Relaxed surfaces of Bi2OSe2 (R-3m)

Miller indices refer to the conventional cell with roughly a = 3.9 Å, c = 24.9 Å. A slab's termination, or an adsorbate's site, needn't be the most stable one. Unless it was free, the lattice is the bulk crystal's, which may come from another functional.

A (0001) slab (4 Bi, 2 O and 4 Se atoms), relaxed in r2SCAN+rVV10:
10
Lattice="3.8762 0 0 -1.9381 3.3569 0 0 0 29.2809" pbc="T T F"
Se 0 0 6.943
Bi 1.938 1.119 8.621
O 0 2.238 10.044
Bi 0 0 11.463
Se 1.938 1.119 13.145
Se 0 2.238 16.136
Bi 0 0 17.818
O 1.938 1.119 19.237
Bi 0 2.238 20.66
Se 0 0 22.338

A (01-18) slab (12 Bi, 6 O and 12 Se atoms), relaxed in r2SCAN+rVV10 with the first 10 atoms held:
30
Lattice="3.8762 0 0 0 12.5252 0 0 0 27.4004" pbc="T T F"
Se 0 11.735 11.926
Bi 1.938 1.163 12.322
O 0 2.928 12.526
Bi 1.938 4.694 12.73
Se 0 6.647 13.127
Se 1.938 9.336 14.274
Bi 0 11.289 14.67
O 1.938 0.529 14.874
Bi 0 2.294 15.078
Se 1.938 4.248 15.475
Se 0 3.756 6.968
Bi 1.938 5.885 7.192
Bi 1.938 9.588 7.534
Se 0 11.431 7.592
O 0 7.218 7.809
O 1.938 5.526 9.276
Se 1.938 1.582 9.487
Bi 0 3.54 9.66
Bi 0 7.111 9.999
Se 1.938 9.15 10.225
Se 0 6.832 17.175
Bi 1.938 8.872 17.402
Bi 1.938 12.443 17.74
Se 0 1.876 17.913
O 0 10.456 18.125
O 1.938 8.764 19.591
Se 1.938 4.552 19.809
Bi 0 6.395 19.867
Bi 0 10.097 20.209
Se 1.938 12.227 20.433

A (01-15) slab (12 Bi, 6 O and 12 Se atoms), relaxed in r2SCAN+rVV10 with the first 10 atoms held:
30
Lattice="3.8762 0 0 1.9381 10.3946 0 0 0 29.116" pbc="T T F"
Bi 3.876 1.319 12.943
Se 1.938 3.312 12.888
O 3.876 9.948 13.143
Bi 1.938 8.183 13.344
Se 3.876 6.19 13.399
Se 3.876 1.505 15.717
Bi 3.876 9.907 15.773
O 1.938 8.141 15.973
Se 1.938 4.383 16.228
Bi 3.876 6.376 16.173
Se 1.938 6.56 6.186
Bi 3.876 4.789 6.666
Bi 3.876 1.204 7.282
O 1.938 2.663 7.562
Se 3.876 9.499 7.579
O 3.876 1.383 9.393
Se 3.876 5.129 9.391
Bi 1.938 3.096 9.704
Bi 3.876 9.951 10.249
Se 1.938 8.006 10.496
Se 3.876 10.084 18.621
Bi 1.938 8.139 18.867
Bi 1.938 4.599 19.412
Se 3.876 2.566 19.725
O 3.876 6.312 19.723
Se 1.938 8.59 21.537
O 1.938 5.032 21.554
Bi 3.876 6.491 21.834
Bi 3.876 2.906 22.45
Se 1.938 1.135 22.93

A (0 1 -1 11) slab (12 Bi, 6 O and 12 Se atoms), relaxed in r2SCAN+rVV10 with the first 12 atoms held:
30
Lattice="3.8762 0 0 1.9381 15.1079 0 0 0 26.5348" pbc="T T F"
Se 1.938 12.961 11.123
Se 1.938 7.749 11.519
Bi 3.876 14.829 11.818
O 3.876 1.433 12.294
Bi 1.938 3.145 12.77
Se 3.876 10.226 13.07
Se 3.876 5.014 13.465
Bi 1.938 12.094 13.765
O 3.876 13.806 14.241
Bi 3.876 0.41 14.716
Se 1.938 7.491 15.016
Se 1.938 2.279 15.412
Se 3.876 3.247 6.953
Bi 1.938 5.304 7.609
O 3.876 6.491 8.469
Bi 1.938 8.774 8.914
Se 1.938 0.59 9.083
Se 3.876 10.585 9.215
Bi 3.876 2.514 9.54
O 1.938 4.483 9.564
Bi 3.876 5.901 10.619
Bi 3.876 9.339 15.916
O 1.938 10.756 16.971
Bi 3.876 12.725 16.995
Se 3.876 4.655 17.32
Se 1.938 14.65 17.451
Bi 1.938 6.465 17.621
O 3.876 8.749 18.066
Bi 1.938 9.935 18.926
Se 3.876 11.992 19.582

A (0001) slab (6 Bi, 3 O and 6 Se atoms), relaxed in r2SCAN+rVV10 with the first 5 atoms held:
15
Lattice="3.8762 0 0 -1.9381 3.3569 0 0 0 38.0414" pbc="T T F"
Se 0 2.238 15.99
Bi 0 0 17.64
O 1.938 1.119 19.021
Bi 0 2.238 20.401
Se 0 0 22.051
Se 0 0 6.794
Bi 1.938 1.119 8.472
O 0 2.238 9.899
Bi 0 0 11.318
Se 1.938 1.119 13.001
Se 1.938 1.119 25.04
Bi 0 2.238 26.723
O 0 0 28.142
Bi 1.938 1.119 29.57
Se 0 2.238 31.247
